Relaxed structures from a DFT study of anatase TiO2 with 2 Ga for Ti and 1 Mo for Ti in 8 formula units; lowest arrangement found, stress-free

They can include metastable forms, forms that only their symmetry keeps from distorting, and reference structures, such as a clean host or a free molecule. Many lattices were held, and may come from another functional. Learned potentials proposed many of the starting structures, and made any amorphous part.

A crystal, started in the anatase structure (Ga2MoTi5O16), loosely relaxed in PBEsol with the lattice free:
{"group": "P222", "cell": {"a": 5.317, "b": 5.321, "c": 9.735}, "sites": [["Ga", "1b", 0.5, 0, 0], ["Ga", "1h", 0.5, 0.5, 0.5], ["Mo", "1c", 0, 0.5, 0], ["O", "2q", 0, 0, 0.2937], ["O", "2r", 0.5, 0, 0.2014], ["O", "2s", 0, 0.5, 0.2016], ["O", "2t", 0.5, 0.5, 0.2905], ["O", "4u", 0.2433, 0.2568, 0.9568], ["O", "4u", 0.2492, 0.2472, 0.5462], ["Ti", "1d", 0, 0, 0.5], ["Ti", "4u", 0.2575, 0.2453, 0.7427]]}

A crystal, started in the anatase structure (Ga2MoTi5O16), relaxed in PBEsol with the lattice free:
{"group": "Cm", "cell": {"a": 7.55, "b": 7.511, "c": 9.71, "beta": 90.24}, "sites": [["Ga", "2a", 0.2529, 0.5, 0.7508], ["Ga", "2a", 0.4918, 0.5, 0.5006], ["Mo", "2a", 0.2507, 0, 0.7517], ["O", "2a", 0.0001, 0, 0.2915], ["O", "2a", 0.0025, 0.5, 0.2955], ["O", "2a", 0.0082, 0, 0.7097], ["O", "2a", 0.2433, 0.5, 0.5525], ["O", "2a", 0.2441, 0, 0.9573], ["O", "2a", 0.2477, 0.5, 0.9555], ["O", "2a", 0.2513, 0, 0.5523], ["O", "2a", 0.4917, 0, 0.7113], ["O", "4b", 0.2485, 0.2508, 0.2081], ["O", "4b", 0.2515, 0.2439, 0.7988], ["O", "4b", 0.4942, 0.2489, 0.4555], ["O", "4b", 0.4974, 0.2487, 0.0462], ["Ti", "2a", 0.0065, 0.5, 0.4966], ["Ti", "4b", 0.2461, 0.2553, 0.0095], ["Ti", "4b", 0.4984, 0.2526, 0.255]]}

A crystal, started in the anatase structure (Ga2MoTi5O16), relaxed in r2SCAN+rVV10 with the lattice free:
{"group": "Cm", "cell": {"a": 7.552, "b": 7.52, "c": 9.649, "beta": 90.22}, "sites": [["Ga", "2a", 0.2528, 0.5, 0.7507], ["Ga", "2a", 0.4918, 0.5, 0.5007], ["Mo", "2a", 0.2502, 0, 0.7508], ["O", "2a", 0.0022, 0.5, 0.2952], ["O", "2a", 0.0073, 0, 0.711], ["O", "2a", 0.2441, 0, 0.9578], ["O", "2a", 0.2444, 0.5, 0.5514], ["O", "2a", 0.248, 0.5, 0.9557], ["O", "2a", 0.2506, 0, 0.5509], ["O", "2a", 0.4923, 0, 0.7129], ["O", "2a", 0.4994, 0.5, 0.2914], ["O", "4b", 0.2483, 0.2506, 0.2089], ["O", "4b", 0.251, 0.2441, 0.7969], ["O", "4b", 0.495, 0.2494, 0.4573], ["O", "4b", 0.4973, 0.2485, 0.0453], ["Ti", "2a", 0.0076, 0.5, 0.4969], ["Ti", "4b", 0.2462, 0.2554, 0.0088], ["Ti", "4b", 0.4981, 0.2529, 0.2557]]}

A crystal, started in the anatase structure (Ga2MoTi5O16), relaxed in LDA with the lattice free:
{"group": "Cm", "cell": {"a": 7.489, "b": 7.45, "c": 9.622, "beta": 90.24}, "sites": [["Ga", "2a", 0.2525, 0.5, 0.7505], ["Ga", "2a", 0.4917, 0.5, 0.5004], ["Mo", "2a", 0.2503, 0, 0.7516], ["O", "2a", 0.0006, 0, 0.2914], ["O", "2a", 0.0025, 0.5, 0.2953], ["O", "2a", 0.0071, 0, 0.7104], ["O", "2a", 0.2439, 0.5, 0.5517], ["O", "2a", 0.2442, 0, 0.9574], ["O", "2a", 0.2474, 0.5, 0.9559], ["O", "2a", 0.2506, 0, 0.5517], ["O", "2a", 0.4927, 0, 0.7112], ["O", "4b", 0.2485, 0.251, 0.2086], ["O", "4b", 0.2517, 0.2449, 0.7984], ["O", "4b", 0.4939, 0.2493, 0.4563], ["O", "4b", 0.4973, 0.2488, 0.046], ["Ti", "2a", 0.0066, 0.5, 0.4967], ["Ti", "4b", 0.2464, 0.2555, 0.0094], ["Ti", "4b", 0.4984, 0.2525, 0.255]]}
